Relaxed point defects in PB2As (Cmmm)

Each is one defect in a periodic cell, named by the atoms that it adds and removes. Nearby atoms may have rearranged, and its site needn't be the most stable one. Unless it was free, the lattice is the bulk crystal's, which may come from another functional.

One interstitial H atom (As8B16HP8, net moment 1 μB), relaxed in r2SCAN+rVV10 with the lattice free:
33
Lattice="8.0131 0.0754 0 0.0778 8.2087 0 -3.9676 4.0666 6.5553" pbc="T T T"
B 4.156 2.836 0.015
P 5.513 4.283 0.012
B 0.058 6.777 0.013
P 1.434 8.189 0.006
As 4.052 1.539 1.577
As -0.012 2.613 1.6
B 1.53 4.08 1.604
As 4.033 6.755 1.638
B 5.576 8.222 1.634
B 2.603 8.296 1.582
B 6.57 4.23 1.657
As 0.084 5.606 1.662
B 4.026 2.711 3.225
P 2.6 4.077 3.249
P 5.402 4.122 3.232
B 0.189 6.903 3.223
P 1.545 8.35 3.226
B 3.992 5.515 3.258
P -1.327 8.196 3.268
B 0.054 9.662 3.265
B -1.644 3.987 4.897
B 1.524 4.082 4.897
H -1.145 5.111 4.897
As 0.607 5.902 4.897
As 4.038 6.735 4.897
B -2.426 8.144 4.897
B 2.61 8.302 4.897
As 4.131 9.749 4.897
As 0.032 10.882 4.897
B 3.992 5.515 6.536
P -1.327 8.196 6.526
B 0.054 9.662 6.529
P 2.678 12.286 6.545
